Relaxed structures: Fm-3m Ag(111) on Pm-3m HoTl(111)

13 cells of Ag(111) on 4 of HoTl(111), with [4-1-3] along [10-1]; the film is strained by +1.4% and +1.4% in the plane and −0.9% along its normal. The learned potential PET-MAD placed the film on the substrate, for up to three pairs of terminations. DFT then relaxed up to 6 Å on each side of the interface, with the rest of the substrate held and the rest of the film rigid, and the same atoms of each slab alone.

The interface (Ag65Ho24Tl24), relaxed in r2SCAN+rVV10:
113
Lattice="10.553 0 0 -5.2765 9.1392 0 0 0 38.4" pbc="T T F"
Ho 0.002 0.002 7.638
Ho 5.278 0.002 7.638
Ho -2.637 4.572 7.638
Ho 2.64 4.572 7.638
Tl 0.002 3.047 8.143
Tl 5.279 3.047 8.143
Tl -2.636 7.617 8.143
Tl 2.64 7.617 8.143
Ho 2.638 1.521 9.529
Ho 7.915 1.521 9.529
Ho 0 6.091 9.529
Ho 5.276 6.091 9.529
Tl 0.002 0 10.735
Tl 5.278 0 10.735
Tl -2.637 4.57 10.735
Tl 2.64 4.57 10.735
Ho 0 3.045 11.734
Ho 5.276 3.045 11.734
Ho -2.639 7.614 11.734
Ho 2.638 7.614 11.734
Tl 2.638 1.523 12.885
Tl 7.915 1.523 12.885
Tl 0 6.093 12.885
Tl 5.276 6.093 12.885
Ho 0 0 13.962
Ho 5.276 0 13.962
Ho -2.638 4.57 13.962
Ho 2.638 4.57 13.962
Tl 0.002 3.05 15.07
Tl 5.297 3.029 15.113
Tl 2.605 7.601 15.098
Tl -2.635 7.658 15.097
Ho 7.946 1.476 16.126
Ho 2.668 1.565 16.122
Ho -0.044 6.095 16.119
Ho 5.287 6.093 16.054
Tl 7.787 4.476 17.186
Tl 2.627 4.746 17.205
Tl -5.144 9.091 17.183
Tl 5.278 0.006 17.315
Ho 0.008 3.057 18.495
Ho 4.87 3.038 18.695
Ho -2.444 7.271 18.662
Ho 2.842 7.995 18.69
Tl 5.261 6.101 19.034
Tl 2.393 1.159 19.108
Tl 7.717 1.942 19.121
Tl 0.427 6.09 19.103
Ag 5.285 0.022 21.247
Ag 0.377 1.446 21.295
Ag -1.576 3.545 21.32
Ag 1.222 4.198 21.304
Ag 6.925 5.634 21.35
Ag 6.145 2.834 21.416
Ag 4.049 4.916 21.357
Ag 2.005 7.011 21.416
Ag 4.868 7.761 21.355
Ag -2.865 8.483 21.41
Ag 8.152 0.596 21.482
Ag 3.351 2.195 21.479
Ag -0.923 6.386 21.473
Ag 3.677 0.476 23.726
Ag 6.493 1.173 23.728
Ag 9.346 1.898 23.718
Ag 1.621 2.584 23.715
Ag 4.503 3.318 23.742
Ag 7.345 4.009 23.718
Ag -0.387 4.698 23.714
Ag 2.437 5.368 23.716
Ag 5.287 6.101 23.726
Ag -2.464 6.826 23.743
Ag 0.407 7.527 23.73
Ag 3.261 8.175 23.746
Ag -4.482 8.938 23.713
Ag 9.751 0.245 26.051
Ag 2.039 0.948 26.051
Ag 4.88 1.651 26.051
Ag 7.722 2.354 26.051
Ag 0.01 3.057 26.051
Ag 2.851 3.76 26.051
Ag 5.692 4.463 26.051
Ag -2.02 5.166 26.051
Ag 0.822 5.869 26.051
Ag 3.663 6.572 26.051
Ag -4.049 7.275 26.051
Ag -1.208 7.978 26.051
Ag 1.633 8.681 26.051
Ag 5.29 0.01 28.375
Ag 8.131 0.713 28.375
Ag 0.42 1.416 28.375
Ag 3.261 2.119 28.375
Ag 6.102 2.822 28.375
Ag -1.61 3.525 28.375
Ag 1.231 4.228 28.375
Ag 4.073 4.931 28.375
Ag 6.914 5.634 28.375
Ag -0.798 6.337 28.375
Ag 2.043 7.04 28.375
Ag 4.884 7.743 28.375
Ag -2.827 8.446 28.375
Ag 3.665 0.48 30.707
Ag 6.506 1.183 30.707
Ag 9.347 1.886 30.707
Ag 1.635 2.589 30.707
Ag 4.476 3.292 30.707
Ag 7.318 3.995 30.707
Ag -0.394 4.698 30.707
Ag 2.447 5.401 30.707
Ag 5.288 6.104 30.707
Ag -2.424 6.807 30.707
Ag 0.418 7.51 30.707
Ag 3.259 8.213 30.707
Ag -4.453 8.916 30.707

The strained slab of Fm-3m Ag(111) alone (Ag65), relaxed in r2SCAN+rVV10:
65
Lattice="10.553 0 0 -5.2765 9.1392 0 0 0 22.4" pbc="T T F"
Ag 5.289 0.022 6.579
Ag 8.131 0.724 6.58
Ag 0.418 1.427 6.578
Ag 3.259 2.131 6.579
Ag 6.101 2.833 6.579
Ag -1.612 3.537 6.578
Ag 1.23 4.239 6.578
Ag 4.071 4.943 6.578
Ag 6.912 5.646 6.578
Ag -0.8 6.349 6.579
Ag 2.041 7.052 6.579
Ag 4.883 7.754 6.577
Ag -2.829 8.457 6.579
Ag 3.663 0.483 8.886
Ag 6.504 1.186 8.886
Ag 9.345 1.89 8.886
Ag 1.634 2.592 8.886
Ag 4.475 3.296 8.886
Ag 7.316 3.999 8.886
Ag -0.396 4.702 8.886
Ag 2.445 5.404 8.886
Ag 5.286 6.108 8.886
Ag -2.426 6.81 8.887
Ag 0.416 7.513 8.886
Ag 3.258 8.215 8.886
Ag -4.456 8.92 8.886
Ag 9.754 0.247 11.198
Ag 2.042 0.95 11.198
Ag 4.883 1.653 11.198
Ag 7.724 2.356 11.198
Ag 0.012 3.059 11.198
Ag 2.854 3.762 11.198
Ag 5.695 4.465 11.198
Ag -2.017 5.168 11.198
Ag 0.824 5.871 11.198
Ag 3.665 6.574 11.198
Ag -4.046 7.277 11.198
Ag -1.205 7.98 11.198
Ag 1.636 8.683 11.198
Ag 5.293 0.012 13.523
Ag 8.134 0.715 13.523
Ag 0.422 1.418 13.523
Ag 3.263 2.121 13.523
Ag 6.105 2.824 13.523
Ag -1.607 3.527 13.523
Ag 1.234 4.23 13.523
Ag 4.075 4.933 13.523
Ag 6.916 5.636 13.523
Ag -0.795 6.339 13.523
Ag 2.046 7.042 13.523
Ag 4.887 7.745 13.523
Ag -2.825 8.448 13.523
Ag 3.667 0.482 15.855
Ag 6.508 1.185 15.855
Ag 9.35 1.888 15.855
Ag 1.638 2.591 15.855
Ag 4.479 3.294 15.855
Ag 7.32 3.997 15.855
Ag -0.392 4.7 15.855
Ag 2.45 5.403 15.855
Ag 5.291 6.106 15.855
Ag -2.421 6.809 15.855
Ag 0.42 7.512 15.855
Ag 3.261 8.215 15.855
Ag -4.45 8.918 15.855

The interface (Ag65Ho24Tl24), relaxed in r2SCAN+rVV10:
113
Lattice="10.553 0 0 -5.2765 9.1392 0 0 0 38.4" pbc="T T F"
Tl 0 3.053 7.507
Tl 5.277 3.053 7.507
Tl -2.638 7.622 7.507
Tl 2.639 7.622 7.507
Ho 2.638 1.524 8.469
Ho 7.915 1.524 8.469
Ho 0 6.094 8.469
Ho 5.276 6.094 8.469
Tl 5.273 0 9.35
Tl 10.549 0 9.35
Tl 2.635 4.57 9.35
Tl 7.911 4.57 9.35
Ho -0.003 3.045 10.71
Ho 5.274 3.045 10.71
Ho -2.641 7.614 10.71
Ho 2.635 7.614 10.71
Tl 2.639 1.525 11.763
Tl 7.915 1.525 11.763
Tl 0.001 6.095 11.763
Tl 5.277 6.095 11.763
Ho 0 0 12.885
Ho 5.276 0 12.885
Ho -2.638 4.57 12.885
Ho 2.638 4.57 12.885
Tl 0 3.046 13.962
Tl 5.276 3.046 13.962
Tl -2.638 7.616 13.962
Tl 2.638 7.616 13.962
Ho 7.917 1.525 15.144
Ho -0.021 6.101 15.101
Ho 5.281 6.125 15.148
Ho 2.596 1.519 15.154
Tl 0 0.024 16.08
Tl -2.614 4.588 16.078
Tl 2.614 4.601 16.055
Tl -0.055 9.12 16.057
Ho 5.226 3.063 17.227
Ho 2.556 7.568 17.324
Ho 0.022 3.149 17.367
Ho -2.58 7.604 17.395
Tl 7.91 1.46 18.471
Tl 5.383 6.122 18.569
Tl 2.607 1.592 18.667
Tl -0.012 6.072 18.84
Ho 0.009 0.025 19.153
Ho 5.223 0.098 19.152
Ho 7.873 4.442 19.158
Ho 2.75 4.607 19.155
Ag 2.533 7.944 20.526
Ag 0.86 2.475 21.164
Ag 2.803 0.256 21.34
Ag 8.61 1.746 21.334
Ag -3.266 6.646 21.281
Ag 3.741 2.998 21.449
Ag 4.468 5.927 21.429
Ag -0.396 7.375 21.508
Ag 6.466 3.795 21.571
Ag -1.102 4.56 21.564
Ag 1.625 5.353 21.649
Ag 5.88 0.999 21.707
Ag 5.217 8.7 21.825
Ag 8.849 0.122 23.847
Ag 1.288 0.829 23.821
Ag 4.09 1.452 23.824
Ag -0.735 2.852 23.764
Ag 2.06 3.586 23.768
Ag 4.853 4.287 23.824
Ag -2.794 5.023 23.783
Ag 2.925 6.476 23.808
Ag -2.035 7.824 23.767
Ag 0.847 8.455 23.842
Ag 6.974 2.245 23.888
Ag 0.017 5.71 23.9
Ag 5.751 7.032 23.873
Ag 7.351 0.556 26.143
Ag -0.36 1.259 26.143
Ag 2.481 1.962 26.143
Ag 5.322 2.665 26.143
Ag 8.163 3.368 26.143
Ag 0.452 4.071 26.143
Ag 3.293 4.774 26.143
Ag 6.134 5.477 26.143
Ag -1.578 6.18 26.143
Ag 1.263 6.883 26.143
Ag 4.104 7.586 26.143
Ag -3.607 8.289 26.143
Ag -0.766 8.992 26.143
Ag 2.891 0.321 28.468
Ag 5.732 1.024 28.468
Ag 8.573 1.727 28.468
Ag 0.861 2.43 28.468
Ag 3.702 3.133 28.468
Ag 6.544 3.836 28.468
Ag -1.168 4.539 28.468
Ag 1.673 5.242 28.468
Ag 4.514 5.945 28.468
Ag -3.198 6.648 28.468
Ag -0.356 7.351 28.468
Ag 2.485 8.054 28.468
Ag 5.326 8.757 28.468
Ag 8.977 0.088 30.8
Ag 1.265 0.791 30.8
Ag 4.106 1.494 30.8
Ag 6.948 2.197 30.8
Ag -0.764 2.9 30.8
Ag 2.077 3.603 30.8
Ag 4.918 4.306 30.8
Ag -2.794 5.009 30.8
Ag 0.047 5.712 30.8
Ag 2.889 6.415 30.8
Ag 5.73 7.118 30.8
Ag -1.982 7.821 30.8
Ag 0.859 8.524 30.8
